Relaxed structures: P63/mmc C(0001) on Pnma Ca2Si(001)

14 cells of C(0001) on 2 of Ca2Si(001), with [11-20] along [010]; the film is strained by +4.5% and −4.5% in the plane and +0.0% along its normal. The learned potential PET-MAD placed the film on the substrate, for up to three pairs of terminations. DFT then relaxed up to 6 Å on each side of the interface, with the rest of the substrate held and the rest of the film rigid, and the same atoms of each slab alone.

The interface (C112Ca40Si20), relaxed in r2SCAN+rVV10:
172
Lattice="4.809 0 0 0 15.1796 0 0 0 48" pbc="T T F"
Ca 3.606 3.542 7.142
Ca 3.606 11.131 7.142
Si 1.2 1.941 7.772
Ca 1.194 6.577 7.787
Si 1.2 9.531 7.772
Ca 1.194 14.166 7.787
Ca 3.605 1.074 9.261
Ca 3.605 8.664 9.261
Si 3.599 5.679 9.416
Si 3.599 13.269 9.416
Ca 1.201 3.678 10.165
Ca 1.201 11.268 10.165
Ca 1.206 7.482 11.434
Ca 1.206 15.071 11.434
Si 3.607 1.921 12.106
Si 3.607 9.511 12.106
Ca 3.607 4.967 12.367
Ca 3.607 12.557 12.367
Ca 1.202 2.623 13.719
Ca 1.202 10.213 13.719
Si 1.202 5.669 13.979
Si 1.202 13.259 13.979
Ca 3.607 0.145 14.65
Ca 3.607 7.735 14.65
Ca 3.607 3.94 15.935
Ca 3.607 11.53 15.935
Si 1.202 1.874 16.605
Si 1.202 9.464 16.605
Ca 1.202 6.418 16.866
Ca 1.202 14.008 16.866
Ca 3.607 1.172 18.218
Ca 3.607 8.762 18.218
Si 3.607 5.716 18.478
Si 3.607 13.306 18.478
Ca 1.202 3.65 19.149
Ca 1.202 11.239 19.149
Ca 1.202 7.444 20.434
Ca 1.202 15.034 20.434
Si 3.607 1.921 21.105
Si 3.607 9.511 21.105
Ca 3.607 4.967 21.365
Ca 3.607 12.557 21.365
Ca 1.202 2.623 22.717
Ca 1.202 10.213 22.717
Si 1.202 5.669 22.978
Si 1.202 13.259 22.978
Ca 3.607 0.105 23.727
Ca 3.613 7.684 23.698
Ca 3.616 3.861 24.935
Ca 3.61 11.467 24.904
Si 1.214 1.915 25.731
Si 1.212 9.573 25.709
Ca 1.217 6.594 25.778
Ca 1.204 14.1 25.805
Si 3.625 5.748 27.103
Si 3.608 13.253 27.158
Ca 3.62 0.983 27.543
Ca 3.623 8.669 27.473
Ca 1.228 4.131 27.938
Ca 1.194 11.672 28.035
C 0.356 1.406 30.54
C 2.761 1.409 30.532
C 1.597 2.147 30.547
C 2.074 7.909 30.537
C 4.484 7.908 30.54
C 0.915 8.647 30.522
C 3.319 8.646 30.515
C 1.048 10.081 30.515
C 3.452 10.078 30.493
C 2.292 10.823 30.524
C 4.693 10.822 30.517
C 3.664 12.994 30.549
C 1.388 14.422 30.543
C 3.791 14.422 30.549
C 0.226 15.155 30.55
C 2.629 15.158 30.54
C 4.004 2.15 30.551
C 1.735 3.575 30.61
C 4.139 3.581 30.585
C 0.57 4.317 30.624
C 2.977 4.316 30.617
C 0.702 5.747 30.612
C 3.109 5.746 30.616
C 1.946 6.482 30.597
C 4.35 6.481 30.592
C 0.015 12.255 30.559
C 2.425 12.256 30.555
C 1.259 12.993 30.558
C 0.101 0.12 33.876
C 2.502 0.125 33.877
C 1.339 0.856 33.878
C 3.747 0.854 33.876
C 1.474 2.291 33.884
C 3.874 2.29 33.885
C 0.309 3.021 33.887
C 2.714 3.026 33.886
C 0.443 4.457 33.896
C 2.847 4.461 33.897
C 1.684 5.192 33.896
C 4.091 5.191 33.895
C 1.817 6.627 33.891
C 4.223 6.627 33.89
C 0.655 7.362 33.885
C 3.06 7.358 33.886
C 0.786 8.797 33.877
C 3.194 8.794 33.876
C 2.03 9.527 33.869
C 4.434 9.531 33.87
C 2.165 10.962 33.872
C 4.567 10.967 33.869
C 1.003 11.696 33.87
C 3.403 11.7 33.87
C 1.133 13.133 33.874
C 3.536 13.134 33.874
C 2.375 13.868 33.873
C 4.779 13.865 33.876
C 1.215 0.935 37.217
C 3.619 0.935 37.217
C 0.055 1.667 37.217
C 2.459 1.667 37.217
C 0.184 3.104 37.217
C 2.589 3.104 37.217
C 1.429 3.836 37.217
C 3.833 3.836 37.217
C 1.558 5.272 37.217
C 3.963 5.272 37.217
C 0.398 6.004 37.217
C 2.803 6.004 37.217
C 0.528 7.441 37.217
C 2.932 7.441 37.217
C 1.772 8.173 37.217
C 4.177 8.173 37.217
C 1.902 9.609 37.217
C 4.306 9.609 37.217
C 0.742 10.341 37.217
C 3.146 10.341 37.217
C 0.871 11.778 37.217
C 3.276 11.778 37.217
C 2.116 12.51 37.217
C 4.52 12.51 37.217
C 2.245 13.946 37.217
C 4.65 13.946 37.217
C 1.085 14.678 37.217
C 3.49 14.678 37.217
C 2.094 0.379 40.802
C 4.499 0.379 40.802
C 2.224 1.815 40.801
C 4.628 1.815 40.801
C 1.064 2.547 40.802
C 3.468 2.547 40.802
C 1.193 3.983 40.801
C 3.598 3.983 40.801
C 0.033 4.716 40.802
C 2.438 4.716 40.802
C 0.163 6.152 40.801
C 2.567 6.152 40.801
C 1.407 6.884 40.802
C 3.812 6.884 40.802
C 1.537 8.32 40.801
C 3.941 8.32 40.801
C 0.377 9.053 40.802
C 2.781 9.053 40.802
C 0.506 10.489 40.801
C 2.911 10.489 40.801
C 1.751 11.221 40.802
C 4.155 11.221 40.802
C 1.88 12.657 40.801
C 4.285 12.657 40.801
C 0.72 13.39 40.802
C 3.125 13.39 40.802
C 0.85 14.826 40.801
C 3.254 14.826 40.801

The strained slab of P63/mmc C(0001) alone (C112), relaxed in r2SCAN+rVV10:
112
Lattice="4.809 0 0 0 15.1796 0 0 0 24" pbc="T T F"
C 1.08 0.968 6.95
C 3.488 0.966 6.949
C 0.397 7.473 6.949
C 2.8 7.473 6.949
C 1.637 8.206 6.949
C 0.742 11.811 6.948
C 4.388 12.54 6.95
C 2.325 1.698 6.951
C 4.727 1.7 6.95
C 0.052 3.135 6.95
C 2.455 3.136 6.95
C 1.293 3.868 6.952
C 3.698 3.868 6.951
C 1.424 5.303 6.952
C 3.83 5.305 6.951
C 0.263 6.037 6.954
C 2.667 6.036 6.952
C 4.043 8.206 6.952
C 1.77 9.641 6.953
C 4.175 9.643 6.953
C 0.609 10.375 6.955
C 3.012 10.372 6.953
C 3.145 11.808 6.95
C 1.983 12.545 6.95
C 2.114 13.981 6.953
C 4.518 13.976 6.952
C 0.951 14.711 6.954
C 3.356 14.711 6.953
C 2.11 0.332 10.349
C 4.515 0.332 10.348
C 2.24 1.769 10.349
C 4.644 1.768 10.348
C 1.078 2.5 10.349
C 3.483 2.499 10.349
C 1.208 3.937 10.349
C 3.612 3.935 10.35
C 0.045 4.667 10.348
C 2.451 4.666 10.349
C 0.176 6.103 10.348
C 2.579 6.103 10.349
C 1.418 6.835 10.35
C 3.822 6.835 10.349
C 1.547 8.272 10.349
C 3.954 8.272 10.349
C 0.386 9.006 10.347
C 2.791 9.004 10.348
C 0.52 10.442 10.348
C 2.926 10.441 10.349
C 1.763 11.174 10.349
C 4.168 11.176 10.349
C 1.898 12.611 10.349
C 4.301 12.612 10.348
C 0.735 13.342 10.348
C 3.14 13.343 10.348
C 0.867 14.779 10.349
C 3.272 14.779 10.35
C 1.166 0.922 13.749
C 3.571 0.922 13.749
C 0.007 1.655 13.749
C 2.411 1.655 13.749
C 0.136 3.091 13.749
C 2.54 3.091 13.749
C 1.381 3.823 13.749
C 3.785 3.823 13.749
C 1.51 5.26 13.749
C 3.914 5.26 13.749
C 0.35 5.992 13.749
C 2.755 5.992 13.749
C 0.479 7.428 13.749
C 2.884 7.428 13.749
C 1.724 8.16 13.749
C 4.128 8.16 13.749
C 1.853 9.597 13.749
C 4.258 9.597 13.749
C 0.694 10.329 13.749
C 3.098 10.329 13.749
C 0.823 11.765 13.749
C 3.227 11.765 13.749
C 2.068 12.497 13.749
C 4.472 12.497 13.749
C 2.197 13.934 13.749
C 4.601 13.934 13.749
C 1.037 14.666 13.749
C 3.442 14.666 13.749
C 2.046 0.366 17.334
C 4.45 0.366 17.334
C 2.176 1.802 17.333
C 4.58 1.802 17.333
C 1.015 2.535 17.334
C 3.42 2.535 17.334
C 1.145 3.971 17.333
C 3.55 3.971 17.333
C 2.389 4.703 17.334
C 4.794 4.703 17.334
C 0.115 6.139 17.333
C 2.519 6.139 17.333
C 1.359 6.872 17.334
C 3.763 6.872 17.334
C 1.489 8.308 17.333
C 3.893 8.308 17.333
C 0.329 9.04 17.334
C 2.733 9.04 17.334
C 0.458 10.476 17.333
C 2.863 10.476 17.333
C 1.702 11.209 17.334
C 4.107 11.209 17.334
C 1.832 12.645 17.333
C 4.237 12.645 17.333
C 0.672 13.377 17.334
C 3.076 13.377 17.334
C 0.802 14.813 17.333
C 3.206 14.813 17.333
